Relaxed structures: P4/mmm FePt(001) on F-43m AlP(100)

4 cells of FePt(001) on 2 of AlP(100), with [010] along [001]; the film is strained by +0.2% and +0.2% in the plane and −0.2% along its normal. The learned potential PET-MAD placed the film on the substrate, for up to three pairs of terminations. DFT then relaxed up to 6 Å on each side of the interface, with the rest of the substrate held and the rest of the film rigid, and the same atoms of each slab alone.

The interface (14 Al, 16 Fe, 14 P and 16 Pt atoms), relaxed in r2SCAN+rVV10:
60
Lattice="3.8633 3.8633 0 -3.8633 3.8633 0 0 0 44.8" pbc="T T F"
P -1.929 3.616 7.069
P 1.932 4.116 7.07
Al -1.928 5.798 7.097
Al -3.862 3.863 8.477
Al 0 3.86 8.48
P 0.017 1.929 9.87
P -0.017 5.794 9.867
Al -1.929 5.796 11.245
Al 1.932 5.794 11.22
P -1.932 3.863 12.597
P 1.932 3.863 12.597
Al 0 0 13.963
Al 0 3.863 13.963
P 0 1.932 15.329
P 0 5.795 15.329
Al -1.932 1.932 16.694
Al 1.932 1.932 16.694
P -1.932 3.863 18.06
P 1.932 3.863 18.06
Al 0 3.864 19.441
Al 3.863 3.863 19.442
P 0.177 1.933 20.764
P -0.176 5.794 20.764
Al -1.931 1.932 21.666
Al 0.361 1.934 23.141
Al -0.363 5.798 23.138
P -1.931 3.796 23.28
P 1.932 3.931 23.281
Fe -3.863 3.863 24.828
Fe -0.002 3.867 24.828
Fe 1.928 5.795 24.767
Fe -1.929 5.792 25.007
Pt -0.015 1.932 26.686
Pt -1.932 3.841 26.738
Pt 1.931 3.884 26.736
Pt 0.014 5.795 26.692
Fe 0 0.003 28.567
Fe -1.929 1.931 28.586
Fe 1.93 1.93 28.553
Fe -0.001 3.862 28.567
Pt 0 1.932 30.421
Pt -1.932 3.863 30.421
Pt 1.932 3.863 30.421
Pt 0 5.795 30.421
Fe 0 0 32.273
Fe -1.932 1.932 32.273
Fe 1.932 1.932 32.273
Fe 0 3.863 32.273
Pt 0 1.932 34.124
Pt -1.932 3.863 34.124
Pt 1.932 3.863 34.124
Pt 0 5.795 34.124
Fe 0 0 35.975
Fe -1.932 1.932 35.975
Fe 1.932 1.932 35.975
Fe 0 3.863 35.975
Pt 0 1.932 37.826
Pt -1.932 3.863 37.826
Pt 1.932 3.863 37.826
Pt 0 5.795 37.826

The strained slab of P4/mmm FePt(001) alone (16 Fe and 16 Pt atoms), relaxed in r2SCAN+rVV10:
32
Lattice="3.8633 3.8633 0 -3.8633 3.8633 0 0 0 26.88" pbc="T T F"
Fe -1.929 1.933 6.981
Fe -3.86 3.864 6.981
Fe 0.003 3.864 6.981
Fe -1.929 5.796 6.981
Pt 0.003 1.933 8.802
Pt -1.929 3.864 8.802
Pt 1.934 3.864 8.802
Pt 0.003 5.796 8.802
Fe -1.929 1.933 10.669
Fe -3.861 3.864 10.669
Fe 0.003 3.864 10.669
Fe -1.929 5.796 10.669
Pt 0.003 1.933 12.514
Pt -1.929 3.865 12.514
Pt 1.934 3.865 12.514
Pt 0.003 5.796 12.514
Fe -1.929 1.933 14.366
Fe -3.861 3.865 14.366
Fe 0.003 3.865 14.366
Fe -1.929 5.796 14.366
Pt 0.003 1.933 16.217
Pt -1.929 3.865 16.217
Pt 1.934 3.865 16.217
Pt 0.003 5.796 16.217
Fe -1.929 1.933 18.068
Fe -3.861 3.865 18.068
Fe 0.003 3.865 18.068
Fe -1.929 5.796 18.068
Pt 0.003 1.933 19.919
Pt -1.929 3.865 19.919
Pt 1.934 3.865 19.919
Pt 0.003 5.796 19.919

The interface (14 Al, 16 Fe, 14 P and 16 Pt atoms), relaxed in r2SCAN+rVV10:
60
Lattice="3.8633 3.8633 0 -3.8633 3.8633 0 0 0 46.08" pbc="T T F"
P -1.93 3.85 6.562
Al -3.37 3.862 8.254
Al -0.495 3.865 8.258
P 0.002 1.931 9.526
P -0.004 5.797 9.529
Al 1.932 1.963 10.909
Al 1.933 5.763 10.905
P -1.931 3.861 12.245
P 1.931 3.864 12.284
Al 0 0 13.626
Al 0 3.863 13.626
P 0 1.932 14.992
P 0 5.795 14.992
Al -1.932 1.932 16.358
Al 1.932 1.932 16.358
P -1.932 3.863 17.724
P 1.932 3.863 17.724
Al 0 0 19.09
Al 0 3.863 19.09
P -0.013 1.931 20.461
P 0.012 5.795 20.461
Al 1.932 1.931 21.806
Al 1.932 5.794 21.857
P 1.932 3.83 23.198
P -1.932 3.894 23.197
Al 0 0 24.647
Al 0 3.863 24.647
P -1.931 1.931 25.7
Fe 0.106 1.932 26.485
Fe -0.104 5.795 26.485
Fe 1.933 3.621 26.587
Fe -1.931 4.106 26.586
Pt -1.93 1.932 28.328
Pt -3.862 3.863 28.365
Pt 0.001 3.863 28.365
Pt -1.931 5.795 28.49
Fe -0.012 1.932 30.24
Fe -1.93 3.832 30.249
Fe 1.933 3.894 30.249
Fe 0.014 5.795 30.24
Pt -1.93 1.932 32.09
Pt -3.862 3.863 32.09
Pt 0.001 3.863 32.09
Pt -1.93 5.795 32.09
Fe 0.001 1.932 33.941
Fe -1.93 3.863 33.941
Fe 1.933 3.863 33.941
Fe 0.001 5.795 33.941
Pt -1.93 1.932 35.792
Pt -3.862 3.863 35.792
Pt 0.001 3.863 35.792
Pt -1.93 5.795 35.792
Fe 0.001 1.932 37.643
Fe -1.93 3.863 37.643
Fe 1.933 3.863 37.643
Fe 0.001 5.795 37.643
Pt -1.93 1.932 39.495
Pt -3.862 3.863 39.495
Pt 0.001 3.863 39.495
Pt -1.93 5.795 39.495
